Relaxed surfaces of OsBe7Ge8As16 (P1)

Miller indices refer to the conventional cell with roughly a = 7.6 Å, b = 12.1 Å, c = 7.6 Å, alpha = 108.4°, beta = 90.0°, gamma = 108.4°. A slab's termination, or an adsorbate's site, needn't be the most stable one. Unless it was free, the lattice is the bulk crystal's, which may come from another functional.

A (1-10) slab (32 As, 14 Be, 16 Ge and 2 Os atoms), relaxed in r2SCAN with the first 27 atoms held:
64
Lattice="7.6626 0 0 -3.7457 11.5681 0 0 0 28.6079" pbc="T T F"
Be 1.789 0.449 11.409
Ge 5.516 0.426 11.476
As 5.515 4.932 11.755
As 1.906 4.992 11.888
Ge -0.13 3.683 12.321
Be 3.697 3.681 12.292
As -0.007 8.144 12.647
As 3.648 8.242 12.793
Be 1.849 6.936 13.035
Ge -2.023 6.878 13.212
As -2.136 11.325 13.56
As 1.883 11.374 13.827
Be 3.715 10.077 14.111
Ge -0.138 10.058 14.158
As 3.741 2.965 14.45
As -0.342 3.06 14.738
Ge 1.723 1.717 15.022
Be 5.491 1.702 15.062
As 1.742 6.278 15.168
As -1.929 6.241 15.618
Ge 3.656 4.896 15.923
Os -0.022 4.972 16.038
As 3.813 9.372 16.266
As -0.267 9.429 16.508
Ge 1.768 8.128 16.799
Be -2.064 8.13 16.897
As 5.405 0.989 17.202
As 7.333 0.438 7
As 3.723 0.606 7.144
As 1.597 3.736 8.128
Ge -2.081 11.406 8.12
Be 1.758 11.316 8.155
Os -0.159 2.243 8.604
Ge 3.683 2.462 8.706
As 5.861 3.811 8.769
As 3.775 6.919 8.871
As -0.235 7.049 8.963
Ge 1.696 5.795 9.557
Be 5.638 5.909 9.654
As 1.672 10.066 9.976
As -1.915 10.138 10.175
Be -0.14 8.759 10.423
Ge 3.722 8.79 10.385
As -0.046 1.658 10.919
As 3.57 1.806 11.08
As 1.816 1.088 17.379
Ge 3.71 11.323 17.73
Be -0.154 11.308 17.775
As -0.01 4.256 18.292
As 3.542 4.265 18.286
Be 1.774 2.898 18.731
Ge 5.57 2.951 18.658
As -2.107 7.463 19.029
Be 3.707 6.333 19.073
As 1.787 7.432 19.153
Ge -0.217 6.141 19.935
Be 1.774 9.531 19.911
As -0.172 10.515 19.942
As 3.644 10.659 20.073
Be -0.207 1.186 20.747
Ge 3.541 1.18 20.766
Ge -2.132 9.198 20.861
As 5.593 2.446 21.032
As 1.602 2.47 20.99

A (001) slab (32 As, 14 Be, 16 Ge and 2 Os atoms), relaxed in r2SCAN with the first 27 atoms held:
64
Lattice="7.6643 0 0 -3.7464 11.5679 0 0 0 28.6046" pbc="T T F"
Ge -1.918 9.569 11.413
Be 1.797 9.508 11.472
As 1.99 2.468 11.705
As 5.592 2.54 11.916
Ge -0.058 1.234 12.292
Be 3.778 1.221 12.293
As -0.117 5.688 12.632
As 3.969 5.784 12.793
Be 5.747 4.419 13.13
Ge 1.942 4.471 13.094
As 1.966 8.839 13.599
As -2.048 8.945 13.781
Be 3.802 7.621 14.104
Ge -0.046 7.599 14.156
As 3.649 0.518 14.449
As 0.061 0.6 14.7
Be -1.868 10.824 15.033
Ge 1.904 10.828 15.029
As 5.855 3.689 15.309
As 1.806 3.893 15.443
Ge 3.762 2.456 15.925
Os 0.031 2.476 16.078
As 3.659 6.913 16.255
As 0.029 6.971 16.508
Ge 5.671 5.641 16.827
Be 1.841 5.69 16.835
As -1.84 10.115 17.171
As 3.981 9.552 6.983
As -0.05 9.725 7.135
As 5.809 1.289 8.134
Be -1.844 8.87 8.12
Ge 2.003 8.982 8.146
Os 3.801 11.35 8.595
Ge 3.724 0.004 8.704
As 1.545 1.344 8.746
As 3.713 4.468 8.871
As 0.04 4.589 8.955
Ge 5.776 3.342 9.575
Be 1.836 3.443 9.61
As -1.789 7.622 9.937
As 1.799 7.674 10.183
Be -0.001 6.308 10.409
Ge 3.834 6.339 10.383
As 3.64 10.77 10.911
As 0.07 10.91 11.077
As 1.783 10.201 17.377
Ge 3.793 8.861 17.722
Be -0.036 8.87 17.75
As -0.242 1.797 18.317
As 3.846 1.801 18.283
Be 5.596 0.436 18.727
Ge 1.809 0.482 18.668
As 1.888 5.004 18.966
Be 3.725 3.869 19.07
As 5.652 4.969 19.188
Ge 0.007 3.696 19.937
Be -1.96 7.073 19.919
As -0.008 8.057 19.916
As 3.841 8.199 20.065
Be 3.786 10.294 20.739
Ge 1.941 6.722 20.808
Ge 0.048 10.277 20.765
As 5.734 0.013 20.99
As -1.997 11.535 21.038
